Relaxed structures from a DFT study of CH3C(C)NCCH adsorbed on Co/Si-terminated CoSi(100)

They can include metastable forms and reference structures, such as a clean host or a free molecule. Learned potentials proposed many of the starting structures, and made any amorphous part.

A slab (C5Co48H4NSi48), relaxed in rev-vdW-DF2 with the first 48 atoms held:
106
Lattice="12.4992 0 0 -3.1248 9.3744 0 0 0 25" pbc="T T F"
Co 0 2.219 6
Co 6.25 2.219 6
Co 3.125 5.344 6
Co 9.374 5.344 6
Co 0 8.469 6
Co 6.25 8.469 6
Si 0.983 0 6.055
Si 7.232 0 6.055
Si 4.107 3.125 6.055
Si 10.357 3.125 6.055
Si 0.983 6.25 6.055
Si 7.232 6.25 6.055
Si 4.687 0.58 6.874
Si 10.937 0.58 6.874
Co 2.468 1.562 6.929
Co 8.718 1.562 6.929
Si 1.562 3.704 6.874
Si 7.812 3.704 6.874
Co -0.657 4.687 6.929
Co 5.593 4.687 6.929
Si -1.562 6.829 6.874
Si 4.687 6.829 6.874
Co 2.468 7.812 6.929
Co 8.718 7.812 6.929
Co 4.687 2.468 8.21
Co 10.937 2.468 8.21
Co 1.562 5.593 8.21
Co 7.812 5.593 8.21
Co -1.562 8.718 8.21
Co 4.687 8.718 8.21
Si 0.58 1.562 8.264
Si 6.829 1.562 8.264
Si 3.704 4.687 8.264
Si 9.954 4.687 8.264
Si 0.58 7.812 8.264
Si 6.829 7.812 8.264
Co 5.344 0 9.139
Co 11.594 0 9.139
Si 3.125 0.983 9.084
Si 9.374 0.983 9.084
Co 2.219 3.125 9.139
Co 8.469 3.125 9.139
Si 0 4.107 9.084
Si 6.25 4.107 9.084
Co -0.906 6.25 9.139
Co 5.344 6.25 9.139
Si 3.125 7.232 9.084
Si 9.374 7.232 9.084
Co -0.002 2.211 10.413
Co 6.27 2.22 10.409
Co 3.142 5.341 10.449
Co 9.384 5.345 10.428
Co 0.015 8.474 10.436
Co 6.256 8.462 10.423
Si 7.237 0.004 10.475
Si 4.111 3.109 10.463
Si 10.357 3.134 10.492
Si 7.23 6.249 10.492
Si 0.991 6.256 10.52
Si -2.139 9.366 10.495
Si 4.686 0.573 11.289
Si 10.931 0.569 11.296
Co 2.468 1.539 11.345
Co 8.737 1.546 11.297
Si 1.56 3.7 11.284
Si 7.818 3.703 11.298
Co -0.635 4.676 11.301
Co 5.608 4.664 11.304
Si -1.554 6.826 11.306
Si 4.683 6.823 11.339
Co 2.481 7.796 11.33
Co 8.731 7.785 11.306
Co 4.721 2.476 12.57
Co 10.977 2.499 12.61
Co 7.849 5.614 12.615
Co -1.507 8.732 12.624
Co 4.766 8.789 12.593
Co 1.642 5.564 12.66
Si 0.57 1.511 12.766
Si 6.865 1.598 12.825
Si 3.744 4.56 12.758
Si 6.85 7.779 12.829
Si 9.987 4.693 12.853
Si 0.628 7.829 12.915
Co 5.327 0.073 13.418
Co 8.475 3.088 13.396
Co -0.908 6.214 13.418
Co 8.444 9.315 13.401
Si 9.474 0.959 13.467
Co 2.143 3.036 13.452
Si 0.045 4.084 13.454
Si 6.349 4.05 13.478
Co 5.359 6.179 13.456
Si 9.471 7.2 13.461
Si 3.217 7.513 13.535
Si 3.225 0.92 13.607
C 3.384 5.813 14.181
C 2.531 1.829 15.118
C 2.796 3.186 15.19
C 3.221 5.426 15.557
H 1.761 1.383 15.763
N 3.117 4.16 15.99
H 2.323 7.155 16.438
C 3.184 6.486 16.619
H 4.085 7.119 16.585
H 3.09 6.035 17.613

A slab (C5Co48H4NSi48), relaxed in rev-vdW-DF2 with the first 48 atoms held:
106
Lattice="12.4992 0 0 -3.1248 9.3744 0 0 0 25" pbc="T T F"
Co 0 2.219 6
Co 6.25 2.219 6
Co 3.125 5.344 6
Co 9.374 5.344 6
Co 0 8.469 6
Co 6.25 8.469 6
Si 0.983 0 6.055
Si 7.232 0 6.055
Si 4.107 3.125 6.055
Si 10.357 3.125 6.055
Si 0.983 6.25 6.055
Si 7.232 6.25 6.055
Si 4.687 0.58 6.874
Si 10.937 0.58 6.874
Co 2.468 1.562 6.929
Co 8.718 1.562 6.929
Si 1.562 3.704 6.874
Si 7.812 3.704 6.874
Co -0.657 4.687 6.929
Co 5.593 4.687 6.929
Si -1.562 6.829 6.874
Si 4.687 6.829 6.874
Co 2.468 7.812 6.929
Co 8.718 7.812 6.929
Co 4.687 2.468 8.21
Co 10.937 2.468 8.21
Co 1.562 5.593 8.21
Co 7.812 5.593 8.21
Co -1.562 8.718 8.21
Co 4.687 8.718 8.21
Si 0.58 1.562 8.264
Si 6.829 1.562 8.264
Si 3.704 4.687 8.264
Si 9.954 4.687 8.264
Si 0.58 7.812 8.264
Si 6.829 7.812 8.264
Co 5.344 0 9.139
Co 11.594 0 9.139
Si 3.125 0.983 9.084
Si 9.374 0.983 9.084
Co 2.219 3.125 9.139
Co 8.469 3.125 9.139
Si 0 4.107 9.084
Si 6.25 4.107 9.084
Co -0.906 6.25 9.139
Co 5.344 6.25 9.139
Si 3.125 7.232 9.084
Si 9.374 7.232 9.084
Co 0.003 2.211 10.418
Co 6.264 2.217 10.429
Co 3.133 5.344 10.411
Co 9.389 5.345 10.416
Co 0.014 8.469 10.428
Si 0.981 0.001 10.487
Si 4.108 3.118 10.485
Si 10.363 3.134 10.473
Si 7.238 6.242 10.463
Si 0.986 6.264 10.49
Co 6.26 8.46 10.451
Si 4.114 9.366 10.533
Si 4.694 0.574 11.298
Si 10.924 0.577 11.327
Co 2.479 1.54 11.299
Co 8.73 1.551 11.324
Si 1.551 3.693 11.29
Si 7.811 3.705 11.282
Co -0.639 4.678 11.293
Co 5.594 4.675 11.32
Si -1.558 6.831 11.297
Si 4.683 6.806 11.331
Co 2.501 7.79 11.331
Co 8.729 7.788 11.303
Co 4.731 2.484 12.607
Co 11.018 2.551 12.589
Co 1.605 5.619 12.588
Co 7.847 5.615 12.593
Co -1.533 8.746 12.607
Co 4.746 8.649 12.681
Si 0.597 1.538 12.816
Si 3.699 4.631 12.768
Si 9.997 4.724 12.834
Si 6.85 7.675 12.771
Si 6.886 1.559 12.898
Si 0.601 7.83 12.857
Co 2.19 3.067 13.396
Co 8.438 3.202 13.412
Co -0.899 6.219 13.393
Co 8.476 9.313 13.43
Co 2.194 9.373 13.407
Si 3.207 0.958 13.459
Si 9.463 1.286 13.522
Si 6.34 4.005 13.474
Si 0.1 4.098 13.467
Co 5.363 6.034 13.535
Si 9.479 7.188 13.48
Si 3.055 7.255 13.6
C 6.529 8.982 14.165
C 3.926 6.27 14.969
C 5.201 6.767 15.204
H 3.443 5.462 15.531
C 6.564 8.583 15.559
N 5.87 7.553 15.985
H 11.531 0.11 16.232
H 10.068 1.018 16.64
C 7.359 9.373 16.556
H 7.329 8.89 17.54
